Relaxed structures: I41/amd Sn(100) on Im-3m Cs(111)

7 cells of Sn(100) on 2 of Cs(111), with [012] along [10-1]; the film is strained by +3.4% and −2.3% in the plane and +0.5% along its normal. The learned potential PET-MAD placed the film on the substrate, for up to three pairs of terminations. DFT then relaxed up to 6 Å on each side of the interface, with the rest of the substrate held and the rest of the film rigid, and the same atoms of each slab alone.

The interface (Cs14Sn56), relaxed in r2SCAN+rVV10:
70
Lattice="8.7124 0 0 0 15.0902 0 0 0 34.56" pbc="T T F"
Cs 0.01 0.015 6.758
Cs 4.366 7.56 6.758
Cs 4.358 2.516 8.415
Cs 0.002 10.061 8.415
Cs 0.008 5.034 10.077
Cs 4.364 12.579 10.077
Cs 0 0 11.987
Cs 4.356 7.545 11.987
Cs 4.947 3.158 15.327
Cs 1.494 10.545 15.602
Cs 0.889 5.476 15.674
Cs 5.718 13.217 15.739
Cs 5.788 8.29 16.472
Cs 1.576 0.314 16.569
Sn 7.489 3.026 18.063
Sn 2.683 3.4 18.668
Sn 5.292 4.973 18.821
Sn 2.799 7.279 18.785
Sn 4.98 1.331 18.888
Sn 0.287 9.185 18.864
Sn 7.367 14.376 18.934
Sn 3.599 10.282 18.987
Sn 6.498 11.348 18.955
Sn 1.17 12.247 18.985
Sn 4.05 13.485 19.104
Sn 0.402 5.383 19.224
Sn 6.787 7.406 19.814
Sn 0.694 1.421 19.869
Sn 2.228 3.83 21.724
Sn 4.753 1.781 21.81
Sn 5.49 4.717 21.803
Sn 2.933 6.832 21.763
Sn 0.586 8.982 21.843
Sn 3.173 10.524 21.887
Sn 6.924 11.053 21.879
Sn 0.737 12.624 21.894
Sn 7.112 14.691 21.886
Sn 7.896 2.742 21.975
Sn 8.326 5.982 21.993
Sn 4.539 13.175 21.955
Sn 2.243 0.088 22.097
Sn 5.396 8.498 22.146
Sn 1.486 0.676 24.889
Sn 4.978 1.426 24.894
Sn 7.709 2.832 24.889
Sn 2.489 3.582 24.894
Sn 5.219 4.988 24.889
Sn -0.001 5.738 24.894
Sn 2.73 7.144 24.889
Sn 6.223 7.894 24.894
Sn 0.241 9.3 24.889
Sn 3.733 10.05 24.894
Sn 6.464 11.455 24.889
Sn 1.244 12.205 24.894
Sn 3.975 13.611 24.889
Sn 7.467 14.361 24.894
Sn 1.797 0.409 27.84
Sn 4.682 1.683 27.846
Sn 8.021 2.565 27.84
Sn 2.193 3.839 27.846
Sn 5.531 4.721 27.84
Sn 8.416 5.994 27.846
Sn 3.042 6.876 27.84
Sn 5.927 8.15 27.846
Sn 0.553 9.032 27.84
Sn 3.437 10.306 27.846
Sn 6.776 11.188 27.84
Sn 0.948 12.462 27.846
Sn 4.287 13.343 27.84
Sn 7.171 14.617 27.846

The strained slab of I41/amd Sn(100) alone (Sn56), relaxed in r2SCAN+rVV10:
56
Lattice="8.7124 0 0 0 15.0902 0 0 0 22.4" pbc="T T F"
Sn 1.597 0.584 6.721
Sn 4.851 1.528 6.724
Sn 7.82 2.741 6.722
Sn 2.361 3.683 6.723
Sn 5.33 4.896 6.721
Sn 8.584 5.839 6.724
Sn 2.841 7.052 6.721
Sn 6.094 7.995 6.724
Sn 0.351 9.208 6.721
Sn 3.605 10.151 6.724
Sn 6.574 11.364 6.721
Sn 1.117 12.306 6.724
Sn 4.085 13.52 6.722
Sn 7.34 14.462 6.724
Sn 1.822 0.368 9.687
Sn 4.622 1.749 9.69
Sn 8.046 2.523 9.687
Sn 2.134 3.903 9.69
Sn 5.556 4.679 9.687
Sn 8.356 6.06 9.69
Sn 3.066 6.835 9.687
Sn 5.867 8.215 9.69
Sn 0.578 8.991 9.687
Sn 3.378 10.371 9.69
Sn 6.8 11.146 9.687
Sn 0.888 12.527 9.69
Sn 4.312 13.302 9.687
Sn 7.112 14.682 9.69
Sn 1.478 0.685 12.666
Sn 4.97 1.435 12.67
Sn 7.701 2.84 12.666
Sn 2.481 3.59 12.67
Sn 5.212 4.996 12.666
Sn 8.704 5.746 12.67
Sn 2.723 7.152 12.666
Sn 6.215 7.902 12.67
Sn 0.233 9.308 12.666
Sn 3.726 10.058 12.67
Sn 6.456 11.463 12.666
Sn 1.236 12.213 12.67
Sn 3.967 13.619 12.666
Sn 7.46 14.369 12.67
Sn 1.79 0.417 15.616
Sn 4.674 1.691 15.622
Sn 8.013 2.573 15.616
Sn 2.185 3.847 15.622
Sn 5.524 4.729 15.616
Sn 8.408 6.002 15.622
Sn 3.034 6.884 15.616
Sn 5.919 8.158 15.622
Sn 0.545 9.04 15.616
Sn 3.43 10.314 15.622
Sn 6.768 11.196 15.616
Sn 0.94 12.47 15.622
Sn 4.279 13.352 15.616
Sn 7.163 14.625 15.622
